Relaxed structures from a DFT study of CHCCCH2CHCO adsorbed on Rh(211)

They can include metastable forms and reference structures, such as a clean host or a free molecule. Learned potentials proposed many of the starting structures, and made any amorphous part.

A slab (C6H4ORh72), relaxed in rev-vdW-DF2 with the first 36 atoms held:
83
Lattice="10.4379 0 0 -2.0876 10.227 0 0 0 25" pbc="T T F"
Rh 9.394 0.852 6
Rh 7.307 2.557 6
Rh 5.219 4.261 6
Rh 3.131 5.966 6
Rh 1.044 7.67 6
Rh -1.044 9.375 6
Rh 3.479 0 6.778
Rh 1.392 1.704 6.778
Rh -0.696 3.409 6.778
Rh 7.654 5.114 6.778
Rh 5.567 6.818 6.778
Rh 3.479 8.523 6.778
Rh 5.915 0.852 7.556
Rh 3.827 2.557 7.556
Rh 1.74 4.261 7.556
Rh -0.348 5.966 7.556
Rh 8.002 7.67 7.556
Rh 5.915 9.375 7.556
Rh 0 0 8.334
Rh 8.35 1.704 8.334
Rh 6.263 3.409 8.334
Rh 4.175 5.114 8.334
Rh 2.088 6.818 8.334
Rh 0 8.523 8.334
Rh 2.436 0.852 9.112
Rh 0.348 2.557 9.112
Rh 8.698 4.261 9.112
Rh 6.611 5.966 9.112
Rh 4.523 7.67 9.112
Rh 2.436 9.375 9.112
Rh 6.959 0 9.89
Rh 4.871 1.704 9.89
Rh 2.783 3.409 9.89
Rh 0.696 5.114 9.89
Rh -1.392 6.818 9.89
Rh 6.959 8.523 9.89
Rh 1.042 7.673 10.631
Rh -1.051 9.378 10.639
Rh 9.376 0.845 10.66
Rh 7.298 2.548 10.671
Rh 5.206 4.24 10.693
Rh 3.118 5.942 10.663
Rh 1.366 1.682 11.395
Rh 9.715 3.382 11.406
Rh 7.634 5.101 11.407
Rh 5.535 6.781 11.395
Rh 3.463 8.493 11.389
Rh 1.372 10.212 11.4
Rh 5.902 0.842 12.167
Rh 3.832 2.553 12.199
Rh 1.734 4.25 12.18
Rh -0.346 5.977 12.15
Rh 8.005 7.679 12.158
Rh 5.914 9.372 12.163
Rh 10.413 0.006 13.017
Rh 2.072 6.814 13.021
Rh -0.014 8.522 13.015
Rh 8.316 1.7 13.202
Rh 6.267 3.418 13.18
Rh 4.172 5.087 13.249
Rh 2.375 0.818 13.7
Rh 0.353 2.536 13.702
Rh 6.603 6.075 13.748
Rh 4.484 7.664 13.685
Rh 2.373 9.304 13.671
Rh 8.758 4.322 13.766
Rh 0.678 5.098 14.407
Rh -1.38 6.856 14.412
Rh 6.945 8.552 14.409
Rh 4.8 10.079 14.45
Rh 4.776 1.541 14.474
Rh 2.683 3.306 14.484
C 7.225 2.407 14.852
C 7.414 3.77 15.084
C 4.57 4.999 15.175
C 6.496 1.434 15.591
C 5.852 5.601 15.63
O 3.838 4.309 15.93
C 6.823 4.569 16.215
H 5.676 6.471 16.283
H 6.457 1.425 16.69
H 7.634 5.102 16.738
H 6.316 3.907 16.944

A slab (C6H4ORh72), relaxed in rev-vdW-DF2 with the first 36 atoms held:
83
Lattice="10.4379 0 0 -2.0876 10.227 0 0 0 25" pbc="T T F"
Rh 9.394 0.852 6
Rh 7.307 2.557 6
Rh 5.219 4.261 6
Rh 3.131 5.966 6
Rh 1.044 7.67 6
Rh -1.044 9.375 6
Rh 3.479 0 6.778
Rh 1.392 1.704 6.778
Rh -0.696 3.409 6.778
Rh 7.654 5.114 6.778
Rh 5.567 6.818 6.778
Rh 3.479 8.523 6.778
Rh 5.915 0.852 7.556
Rh 3.827 2.557 7.556
Rh 1.74 4.261 7.556
Rh -0.348 5.966 7.556
Rh 8.002 7.67 7.556
Rh 5.915 9.375 7.556
Rh 0 0 8.334
Rh 8.35 1.704 8.334
Rh 6.263 3.409 8.334
Rh 4.175 5.114 8.334
Rh 2.088 6.818 8.334
Rh 0 8.523 8.334
Rh 2.436 0.852 9.112
Rh 0.348 2.557 9.112
Rh 8.698 4.261 9.112
Rh 6.611 5.966 9.112
Rh 4.523 7.67 9.112
Rh 2.436 9.375 9.112
Rh 6.959 0 9.89
Rh 4.871 1.704 9.89
Rh 2.783 3.409 9.89
Rh 0.696 5.114 9.89
Rh -1.392 6.818 9.89
Rh 6.959 8.523 9.89
Rh 3.136 5.947 10.635
Rh 1.04 7.66 10.634
Rh 9.377 0.843 10.661
Rh 7.295 2.55 10.659
Rh 5.21 4.247 10.653
Rh -1.056 9.358 10.651
Rh 1.373 1.687 11.401
Rh 9.722 3.393 11.401
Rh 7.626 5.104 11.412
Rh 5.548 6.796 11.412
Rh 3.475 8.503 11.403
Rh 1.375 10.206 11.397
Rh 5.912 0.837 12.194
Rh 3.836 2.55 12.18
Rh 1.736 4.26 12.175
Rh -0.366 5.973 12.174
Rh 7.987 7.675 12.21
Rh 5.912 9.353 12.219
Rh 10.422 0.001 13.012
Rh 8.352 1.718 13.037
Rh 4.17 5.106 13.025
Rh 2.067 6.794 12.983
Rh -0.03 8.559 12.98
Rh 6.27 3.424 13.05
Rh 2.427 0.861 13.693
Rh 0.337 2.541 13.704
Rh 8.697 4.266 13.702
Rh 6.589 5.977 13.706
Rh 4.465 7.638 13.809
Rh 2.41 9.382 13.79
Rh 4.828 1.706 14.422
Rh 2.747 3.369 14.415
Rh 6.92 0.049 14.484
Rh 0.685 5.081 14.469
Rh -1.272 6.847 14.493
Rh 6.966 8.484 14.561
C 1.774 7.452 14.872
C 3.02 8.01 15.236
C 0.578 6.915 15.442
C 5.985 9.212 16.142
H 0.458 6.931 16.543
C 4.631 9.525 16.489
C 3.516 8.479 16.578
O 7.106 9.443 16.625
H 2.67 8.932 17.124
H 3.85 7.607 17.175
H 6.672 0.061 17.28

A slab (C6H4ORh72), relaxed in rev-vdW-DF2 with the first 36 atoms held:
83
Lattice="10.4379 0 0 -2.0876 10.227 0 0 0 25" pbc="T T F"
Rh 9.394 0.852 6
Rh 7.307 2.557 6
Rh 5.219 4.261 6
Rh 3.131 5.966 6
Rh 1.044 7.67 6
Rh -1.044 9.375 6
Rh 3.479 0 6.778
Rh 1.392 1.704 6.778
Rh -0.696 3.409 6.778
Rh 7.654 5.114 6.778
Rh 5.567 6.818 6.778
Rh 3.479 8.523 6.778
Rh 5.915 0.852 7.556
Rh 3.827 2.557 7.556
Rh 1.74 4.261 7.556
Rh -0.348 5.966 7.556
Rh 8.002 7.67 7.556
Rh 5.915 9.375 7.556
Rh 0 0 8.334
Rh 8.35 1.704 8.334
Rh 6.263 3.409 8.334
Rh 4.175 5.114 8.334
Rh 2.088 6.818 8.334
Rh 0 8.523 8.334
Rh 2.436 0.852 9.112
Rh 0.348 2.557 9.112
Rh 8.698 4.261 9.112
Rh 6.611 5.966 9.112
Rh 4.523 7.67 9.112
Rh 2.436 9.375 9.112
Rh 6.959 0 9.89
Rh 4.871 1.704 9.89
Rh 2.783 3.409 9.89
Rh 0.696 5.114 9.89
Rh -1.392 6.818 9.89
Rh 6.959 8.523 9.89
Rh 7.312 2.538 10.635
Rh 5.215 4.251 10.634
Rh 9.385 0.837 10.653
Rh 3.12 5.949 10.651
Rh 1.027 7.661 10.661
Rh -1.055 9.368 10.659
Rh 1.363 1.694 11.412
Rh 9.723 3.386 11.411
Rh 7.65 5.094 11.403
Rh 5.55 6.797 11.397
Rh 3.461 8.504 11.4
Rh 1.372 10.211 11.401
Rh 5.911 0.851 12.174
Rh 3.809 2.564 12.174
Rh 1.724 4.265 12.209
Rh -0.351 5.943 12.219
Rh 8 7.655 12.194
Rh 5.923 9.368 12.18
Rh 0.007 0.014 13.05
Rh 8.345 1.697 13.025
Rh 6.242 3.385 12.983
Rh 4.145 5.149 12.98
Rh 2.071 6.819 13.012
Rh 0.001 8.536 13.037
Rh 2.434 0.857 13.702
Rh 0.326 2.567 13.705
Rh 4.514 7.679 13.693
Rh 2.424 9.358 13.704
Rh 8.639 4.229 13.809
Rh 6.585 5.974 13.79
Rh 6.915 8.524 14.421
Rh 4.834 10.187 14.415
Rh 4.86 1.672 14.469
Rh 2.902 3.438 14.493
Rh 9.008 6.865 14.483
Rh 0.702 5.077 14.561
C 5.947 4.041 14.871
C 7.193 4.6 15.235
C 4.751 3.505 15.443
C -0.277 5.794 16.147
H 4.632 3.523 16.543
C 8.806 6.113 16.486
C 7.693 5.064 16.576
O 0.842 6.019 16.638
H 6.848 5.511 17.131
H 8.033 4.191 17.166
H 8.756 6.877 17.275

A slab (C6H4ORh72), relaxed in rev-vdW-DF2 with the first 36 atoms held:
83
Lattice="10.4379 0 0 -2.0876 10.227 0 0 0 25" pbc="T T F"
Rh 9.394 0.852 6
Rh 7.307 2.557 6
Rh 5.219 4.261 6
Rh 3.131 5.966 6
Rh 1.044 7.67 6
Rh -1.044 9.375 6
Rh 3.479 0 6.778
Rh 1.392 1.704 6.778
Rh -0.696 3.409 6.778
Rh 7.654 5.114 6.778
Rh 5.567 6.818 6.778
Rh 3.479 8.523 6.778
Rh 5.915 0.852 7.556
Rh 3.827 2.557 7.556
Rh 1.74 4.261 7.556
Rh -0.348 5.966 7.556
Rh 8.002 7.67 7.556
Rh 5.915 9.375 7.556
Rh 0 0 8.334
Rh 8.35 1.704 8.334
Rh 6.263 3.409 8.334
Rh 4.175 5.114 8.334
Rh 2.088 6.818 8.334
Rh 0 8.523 8.334
Rh 2.436 0.852 9.112
Rh 0.348 2.557 9.112
Rh 8.698 4.261 9.112
Rh 6.611 5.966 9.112
Rh 4.523 7.67 9.112
Rh 2.436 9.375 9.112
Rh 6.959 0 9.89
Rh 4.871 1.704 9.89
Rh 2.783 3.409 9.89
Rh 0.696 5.114 9.89
Rh -1.392 6.818 9.89
Rh 6.959 8.523 9.89
Rh 9.389 0.848 10.635
Rh 7.293 2.556 10.647
Rh -1.058 9.361 10.649
Rh 5.199 4.258 10.666
Rh 3.12 5.955 10.673
Rh 1.037 7.65 10.677
Rh 1.378 1.68 11.395
Rh 9.724 3.393 11.396
Rh 7.632 5.096 11.396
Rh 5.535 6.797 11.41
Rh 3.458 8.506 11.415
Rh 1.371 10.196 11.396
Rh 5.91 0.862 12.175
Rh 3.827 2.552 12.169
Rh 1.734 4.248 12.177
Rh -0.337 5.962 12.187
Rh 7.995 7.667 12.172
Rh 5.899 9.397 12.185
Rh 10.416 0 13.023
Rh 8.343 1.719 13.002
Rh 6.234 3.417 13.02
Rh -0.02 8.509 13.019
Rh 4.148 5.12 13.218
Rh 2.07 6.842 13.197
Rh 2.383 0.812 13.674
Rh 0.288 2.499 13.674
Rh 8.659 4.24 13.699
Rh 6.634 5.947 13.705
Rh 2.393 9.435 13.747
Rh 4.597 7.723 13.775
Rh 7.065 0.048 14.449
Rh 9.017 6.763 14.416
Rh 6.989 8.487 14.415
Rh 4.803 1.716 14.513
Rh 2.701 3.258 14.46
Rh 0.6 4.993 14.487
C 3.045 5.856 14.846
C 3.212 7.225 15.089
C 2.336 4.864 15.579
C 5.107 0.223 15.826
C 2.101 9.323 15.847
H 1.049 9.538 16.057
C 2.637 7.965 16.276
O 6.262 0.202 16.381
H 2.316 4.837 16.679
H 1.821 7.361 16.709
H 3.427 8.08 17.042
